Relaxed structures: Pnma BaI2(100) on P-43m Cu3VSe4(100)

2 cells of BaI2(100) on 4 of Cu3VSe4(100), with [001] along [001]; the film is strained by +4.9% and +3.7% in the plane and −4.0% along its normal. The learned potential PET-MAD placed the film on the substrate, for up to three pairs of terminations. DFT then relaxed up to 6 Å on each side of the interface, with the rest of the substrate held and the rest of the film rigid, and the same atoms of each slab alone.

The interface (20 Ba, 48 Cu, 40 I, 64 Se and 16 V atoms), relaxed in r2SCAN+rVV10:
188
Lattice="0 11.0929 0 -11.0929 0 0 0 0 57.6" pbc="T T F"
Cu -8.329 2.769 7.195
Cu -2.782 8.315 7.195
Se -9.717 1.379 8.342
Se -4.089 1.456 8.285
Se -1.466 4.08 8.288
Se -6.934 4.156 8.342
Se -4.17 6.925 8.342
Se -9.635 7.002 8.285
Se -7.012 9.626 8.288
Se -1.387 9.703 8.342
Cu -2.82 0.016 9.677
Cu -5.531 2.723 9.677
V -8.325 2.768 9.737
V -2.777 2.768 9.651
Cu -0.021 2.81 9.679
Cu -2.738 5.523 9.676
Cu -8.366 5.563 9.677
Cu -11.078 8.27 9.677
V -8.323 8.315 9.651
V -2.778 8.314 9.737
Cu -5.568 8.357 9.679
Cu -8.285 11.07 9.676
Se -1.421 1.412 11.032
Se -4.135 4.123 11.031
Se -6.967 6.958 11.032
Se -9.681 9.669 11.031
Se -6.968 1.41 11.053
Se -9.681 4.126 11.054
Se -1.422 6.956 11.053
Se -4.134 9.673 11.054
Cu -8.32 2.773 12.46
Cu -2.773 2.773 12.46
Cu -8.32 8.32 12.46
Cu -2.773 8.32 12.46
Se -9.678 1.415 13.875
Se -4.131 1.415 13.875
Se -6.962 4.131 13.875
Se -1.415 4.131 13.875
Se -9.678 6.962 13.875
Se -4.131 6.962 13.875
Se -6.962 9.678 13.875
Se -1.415 9.678 13.875
Cu -8.32 0 15.233
Cu -2.773 0 15.233
V -8.32 2.773 15.233
Cu -5.546 2.773 15.233
V -2.773 2.773 15.233
Cu 0 2.773 15.233
Cu -8.32 5.546 15.233
Cu -2.773 5.546 15.233
V -8.32 8.32 15.233
Cu -5.546 8.32 15.233
V -2.773 8.32 15.233
Cu 0 8.32 15.233
Se -6.962 1.415 16.591
Se -1.415 1.415 16.591
Se -9.678 4.131 16.591
Se -4.131 4.131 16.591
Se -6.962 6.962 16.591
Se -1.415 6.962 16.591
Se -9.678 9.678 16.591
Se -4.131 9.678 16.591
Cu -8.32 2.773 18.006
Cu -2.773 2.773 18.006
Cu -8.32 8.32 18.006
Cu -2.773 8.32 18.006
Se -9.678 1.415 19.421
Se -4.131 1.415 19.421
Se -6.962 4.131 19.421
Se -1.415 4.131 19.421
Se -9.678 6.962 19.421
Se -4.131 6.962 19.421
Se -6.962 9.678 19.421
Se -1.415 9.678 19.421
Cu -8.32 0 20.779
Cu -2.773 0 20.779
V -8.32 2.773 20.779
Cu -5.546 2.773 20.779
V -2.773 2.773 20.779
Cu 0 2.773 20.779
Cu -8.32 5.546 20.779
Cu -2.773 5.546 20.779
V -8.32 8.32 20.779
Cu -5.546 8.32 20.779
V -2.773 8.32 20.779
Cu 0 8.32 20.779
Se -6.962 1.415 22.137
Se -1.415 1.415 22.137
Se -9.678 4.131 22.137
Se -4.131 4.131 22.137
Se -6.962 6.962 22.137
Se -1.415 6.962 22.137
Se -9.678 9.678 22.137
Se -4.131 9.678 22.137
Cu -8.361 2.726 23.538
Cu -2.792 2.748 23.522
Cu -8.271 8.377 23.549
Cu -2.765 8.334 23.576
Se -4.12 1.333 24.905
Se -6.967 4.096 24.886
Se -1.415 4.112 24.901
Se -9.685 7.036 24.921
Se -9.689 1.35 24.969
Se -4.148 7.001 25.001
Se -6.938 9.721 25.011
Se -1.428 9.669 25.041
Cu -5.598 2.654 26.217
V -2.784 2.746 26.224
Cu -8.355 5.538 26.191
V -8.338 2.773 26.288
Cu -0.009 2.773 26.271
Cu -2.73 5.55 26.265
V -8.314 8.341 26.298
Cu -8.286 0.023 26.402
V -2.775 8.302 26.402
Cu -0.007 8.285 26.387
Cu -5.525 8.383 26.395
Cu -2.828 11.059 26.392
Se -4.202 4.1 27.488
Se -9.664 4.12 27.572
Se -6.988 6.906 27.603
Se -1.444 1.426 27.682
Se -7.039 1.526 27.746
Se -1.467 6.95 27.712
Se -4.084 9.626 27.839
Se -9.685 9.668 27.766
Cu -8.91 7.677 28.718
Cu -3.257 2.39 28.765
I -4.393 6.074 30.362
I -9.896 6.298 30.5
I -9.998 2.153 30.703
I -4.381 1.877 30.917
Ba -4.335 9.376 31.332
Ba -7.204 4.269 31.67
Ba -9.903 9.958 31.709
Ba -1.628 4.271 31.772
I -1.553 7.914 32.544
I -7.161 7.957 32.531
I -7.242 1.185 33.597
I -1.515 1.159 33.659
I -4.394 4.83 34.104
I -9.934 4.896 34.11
I -9.921 9.375 35.091
I -4.375 9.375 35.091
Ba -9.921 1.762 35.898
Ba -4.375 1.762 35.898
Ba -7.149 7.31 36.032
Ba -1.603 7.31 36.032
I -7.147 3.83 36.837
I -1.601 3.83 36.837
I -7.149 10.425 37.912
I -1.603 10.425 37.912
I -9.922 6.691 38.283
I -4.375 6.691 38.283
I -9.921 2.194 39.359
I -4.375 2.194 39.359
Ba -9.921 9.806 40.165
Ba -4.374 9.806 40.165
Ba -7.147 4.259 40.301
Ba -1.601 4.259 40.301
I -7.148 7.74 41.104
I -1.602 7.74 41.104
I -7.149 1.145 42.18
I -1.602 1.145 42.18
I -9.92 4.878 42.551
I -4.374 4.878 42.551
I -9.921 9.375 43.626
I -4.375 9.375 43.626
Ba -9.921 1.762 44.433
Ba -4.375 1.762 44.433
Ba -7.149 7.31 44.567
Ba -1.603 7.31 44.567
I -7.147 3.83 45.372
I -1.601 3.83 45.372
I -7.156 10.315 46.513
I -1.609 10.315 46.513
I -9.917 6.689 46.902
I -4.37 6.689 46.902
I -9.925 2.281 47.929
I -4.379 2.281 47.929
Ba -7.156 4.15 48.73
Ba -1.609 4.15 48.73
Ba -9.929 9.838 48.927
Ba -4.382 9.838 48.927
I -7.154 7.444 50.012
I -1.607 7.444 50.012
I -7.156 0.706 50.409
I -1.609 0.706 50.409

The strained slab of Pnma BaI2(100) alone (20 Ba and 40 I atoms), relaxed in r2SCAN+rVV10:
60
Lattice="0 11.0929 0 -11.0929 0 0 0 0 33.6" pbc="T T F"
I -9.935 6.141 6.62
I -4.386 6.239 6.671
I -9.934 1.984 6.986
I -4.385 1.811 7.203
Ba -7.217 4.29 8.107
Ba -1.561 4.289 8.104
Ba -4.386 9.536 8.271
Ba -9.934 9.944 8.403
I -7.237 7.846 9.11
I -1.537 7.846 9.112
I -7.271 1.125 10.15
I -1.499 1.126 10.151
I -9.935 4.786 10.582
I -4.384 4.774 10.567
I -9.932 9.36 11.689
I -4.385 9.36 11.689
Ba -9.931 1.747 12.496
Ba -4.385 1.747 12.496
Ba -7.16 7.294 12.63
Ba -1.613 7.294 12.63
I -7.157 3.814 13.434
I -1.611 3.814 13.434
I -7.16 10.41 14.51
I -1.613 10.41 14.51
I -9.932 6.676 14.881
I -4.386 6.676 14.881
I -9.932 2.179 15.957
I -4.385 2.179 15.957
Ba -9.931 9.791 16.763
Ba -4.385 9.791 16.763
Ba -7.157 4.244 16.898
Ba -1.611 4.244 16.898
I -7.159 7.725 17.701
I -1.612 7.725 17.701
I -7.159 1.129 18.778
I -1.613 1.129 18.778
I -9.931 4.863 19.149
I -4.384 4.863 19.149
I -9.932 9.36 20.224
I -4.385 9.36 20.224
Ba -9.931 1.747 21.031
Ba -4.385 1.747 21.031
Ba -7.16 7.294 21.165
Ba -1.613 7.294 21.165
I -7.157 3.814 21.969
I -1.611 3.814 21.969
I -7.166 10.299 23.111
I -1.62 10.299 23.111
I -9.927 6.674 23.5
I -4.38 6.674 23.5
I -9.936 2.266 24.526
I -4.389 2.266 24.526
Ba -7.166 4.135 25.328
Ba -1.62 4.135 25.328
Ba -9.939 9.823 25.524
Ba -4.393 9.823 25.524
I -7.164 7.429 26.609
I -1.618 7.429 26.609
I -7.166 0.691 27.007
I -1.62 0.691 27.007

The interface (20 Ba, 48 Cu, 40 I, 64 Se and 16 V atoms), relaxed in r2SCAN+rVV10:
188
Lattice="0 11.0929 0 -11.0929 0 0 0 0 57.6" pbc="T T F"
Cu -8.329 2.769 6.781
Cu -2.782 8.315 6.781
Se -9.717 1.379 7.928
Se -4.089 1.456 7.871
Se -1.466 4.08 7.874
Se -6.934 4.156 7.929
Se -4.17 6.925 7.928
Se -9.635 7.002 7.871
Se -7.012 9.626 7.874
Se -1.387 9.703 7.929
V -2.777 2.768 9.237
V -8.323 8.315 9.237
Cu -2.82 0.016 9.263
Cu -5.531 2.723 9.262
V -8.325 2.768 9.323
Cu -0.021 2.81 9.265
Cu -2.738 5.523 9.262
Cu -8.366 5.563 9.263
Cu -11.078 8.27 9.262
V -2.778 8.314 9.323
Cu -5.568 8.357 9.265
Cu -8.285 11.07 9.262
Se -6.968 1.41 10.639
Se -1.421 1.412 10.618
Se -9.681 4.126 10.64
Se -4.135 4.123 10.617
Se -6.967 6.958 10.618
Se -1.422 6.956 10.639
Se -9.681 9.669 10.617
Se -4.134 9.673 10.64
Cu -8.32 2.773 12.046
Cu -2.773 2.773 12.046
Cu -8.32 8.32 12.046
Cu -2.773 8.32 12.046
Se -9.678 1.415 13.461
Se -4.131 1.415 13.461
Se -6.962 4.131 13.461
Se -1.415 4.131 13.461
Se -9.678 6.962 13.461
Se -4.131 6.962 13.461
Se -6.962 9.678 13.461
Se -1.415 9.678 13.461
Cu -8.32 0 14.819
Cu -2.773 0 14.819
V -8.32 2.773 14.819
Cu -5.546 2.773 14.819
V -2.773 2.773 14.819
Cu 0 2.773 14.819
Cu -8.32 5.546 14.819
Cu -2.773 5.546 14.819
V -8.32 8.32 14.819
Cu -5.546 8.32 14.819
V -2.773 8.32 14.819
Cu 0 8.32 14.819
Se -6.962 1.415 16.177
Se -1.415 1.415 16.177
Se -9.678 4.131 16.177
Se -4.131 4.131 16.177
Se -6.962 6.962 16.177
Se -1.415 6.962 16.177
Se -9.678 9.678 16.177
Se -4.131 9.678 16.177
Cu -8.32 2.773 17.592
Cu -2.773 2.773 17.592
Cu -8.32 8.32 17.592
Cu -2.773 8.32 17.592
Se -9.678 1.415 19.007
Se -4.131 1.415 19.007
Se -6.962 4.131 19.007
Se -1.415 4.131 19.007
Se -9.678 6.962 19.007
Se -4.131 6.962 19.007
Se -6.962 9.678 19.007
Se -1.415 9.678 19.007
Cu -8.32 0 20.365
Cu -2.773 0 20.365
V -8.32 2.773 20.365
Cu -5.546 2.773 20.365
V -2.773 2.773 20.365
Cu 0 2.773 20.365
Cu -8.32 5.546 20.365
Cu -2.773 5.546 20.365
V -8.32 8.32 20.365
Cu -5.546 8.32 20.365
V -2.773 8.32 20.365
Cu 0 8.32 20.365
Se -6.962 1.415 21.723
Se -1.415 1.415 21.723
Se -9.678 4.131 21.723
Se -4.131 4.131 21.723
Se -6.962 6.962 21.723
Se -1.415 6.962 21.723
Se -9.678 9.678 21.723
Se -4.131 9.678 21.723
Cu -8.302 2.794 23.136
Cu -2.778 2.767 23.117
Cu -8.308 8.33 23.13
Cu -2.777 8.314 23.137
Se -9.654 1.432 24.548
Se -4.134 1.405 24.523
Se -1.4 4.126 24.503
Se -4.117 6.926 24.539
Se -9.659 6.971 24.541
Se -6.948 9.678 24.548
Se -1.405 9.666 24.542
Se -6.95 4.156 24.552
V -2.767 2.774 25.847
Cu -8.27 0.035 25.904
Cu -5.553 2.748 25.889
Cu -11.079 2.795 25.88
V -8.306 2.796 25.913
Cu -8.325 5.559 25.915
Cu -2.695 5.556 25.894
V -8.319 8.336 25.892
Cu -5.527 8.312 25.88
V -2.756 8.29 25.911
Cu -0.014 8.276 25.902
Cu -2.807 11.06 25.888
Se -1.401 1.41 27.202
Se -4.124 4.146 27.196
Se -9.698 9.714 27.216
Se -7.009 1.498 27.286
Se -9.673 4.136 27.257
Se -6.964 6.979 27.298
Se -1.434 6.992 27.307
Se -4.082 9.586 27.252
Cu -2.796 2.761 28.528
Cu -8.313 8.411 28.542
I -4.185 0.941 29.785
I -9.77 1.373 29.992
Ba -9.47 5.041 30.35
I -1.691 4.211 30.424
I -6.307 4.125 30.644
I -8.379 8.465 31.049
Ba -6.917 0.748 31.657
Ba -1.522 0.913 31.72
Ba -3.986 6.044 32.225
I -3.865 9.427 32.546
I -9.338 2.989 33.617
I -3.808 2.821 33.756
I -0.984 6.613 33.992
I -6.586 6.778 34.346
I -6.586 11.066 35.1
I -1.04 11.066 35.1
Ba -6.586 3.453 35.907
Ba -1.04 3.453 35.907
Ba -9.361 9.001 36.041
Ba -3.814 9.001 36.041
I -9.358 5.52 36.845
I -3.812 5.52 36.845
I -9.361 1.023 37.921
I -3.814 1.023 37.921
I -6.587 8.382 38.292
I -1.04 8.382 38.292
I -6.586 3.885 39.368
I -1.04 3.885 39.368
Ba -6.586 0.404 40.174
Ba -1.039 0.404 40.174
Ba -9.359 5.95 40.309
Ba -3.812 5.95 40.309
I -9.36 9.431 41.112
I -3.813 9.431 41.112
I -9.36 2.836 42.189
I -3.813 2.836 42.189
I -6.585 6.569 42.56
I -1.039 6.569 42.56
I -6.586 11.066 43.635
I -1.04 11.066 43.635
Ba -6.586 3.453 44.442
Ba -1.04 3.453 44.442
Ba -9.361 9.001 44.576
Ba -3.814 9.001 44.576
I -9.358 5.52 45.38
I -3.812 5.52 45.38
I -9.357 1.062 46.288
I -3.811 1.062 46.288
I -6.585 8.309 46.767
I -1.039 8.309 46.767
I -6.59 3.745 48.035
I -1.043 3.745 48.035
Ba -6.583 0.268 48.374
Ba -1.036 0.268 48.374
Ba -9.343 6.347 48.877
Ba -3.797 6.347 48.877
I -9.351 9.9 49.833
I -3.805 9.9 49.833
I -6.57 6.694 50.837
I -1.024 6.694 50.837

The strained slab of Pnma BaI2(100) alone (20 Ba and 40 I atoms), relaxed in r2SCAN+rVV10:
60
Lattice="0 11.0929 0 -11.0929 0 0 0 0 34.56" pbc="T T F"
I -9.306 1.185 6.702
I -3.759 1.195 6.701
I -6.53 4.393 7.704
I -0.981 4.398 7.693
Ba -6.533 0.878 8.634
Ba -0.988 0.876 8.636
Ba -9.305 5.879 9.118
Ba -3.752 5.877 9.117
I -9.302 9.34 9.499
I -3.758 9.339 9.498
I -9.328 2.816 10.746
I -3.73 2.816 10.748
I -6.528 6.662 11.228
I -0.983 6.667 11.229
I -6.529 0.029 12.139
I -0.983 0.029 12.139
Ba -6.529 3.51 12.946
Ba -0.983 3.51 12.946
Ba -9.304 9.057 13.08
Ba -3.757 9.057 13.08
I -9.302 5.577 13.885
I -3.755 5.577 13.885
I -9.303 1.079 14.96
I -3.757 1.079 14.96
I -6.53 8.439 15.331
I -0.983 8.439 15.331
I -6.529 3.941 16.407
I -0.983 3.941 16.407
Ba -6.529 0.461 17.213
Ba -0.982 0.461 17.213
Ba -9.302 6.006 17.349
Ba -3.755 6.006 17.349
I -9.303 9.488 18.152
I -3.756 9.488 18.152
I -9.303 2.892 19.228
I -3.757 2.892 19.228
I -6.528 6.625 19.599
I -0.982 6.625 19.599
I -6.529 0.029 20.674
I -0.983 0.029 20.674
Ba -6.529 3.51 21.481
Ba -0.983 3.51 21.481
Ba -9.304 9.057 21.615
Ba -3.757 9.057 21.615
I -9.302 5.577 22.42
I -3.755 5.577 22.42
I -9.3 1.118 23.327
I -3.754 1.118 23.327
I -6.529 8.365 23.806
I -0.982 8.365 23.806
I -6.533 3.802 25.074
I -0.986 3.802 25.074
Ba -6.526 0.325 25.413
Ba -0.979 0.325 25.413
Ba -9.286 6.404 25.917
Ba -3.74 6.404 25.917
I -9.294 9.957 26.872
I -3.748 9.957 26.872
I -6.513 6.75 27.877
I -0.967 6.75 27.877
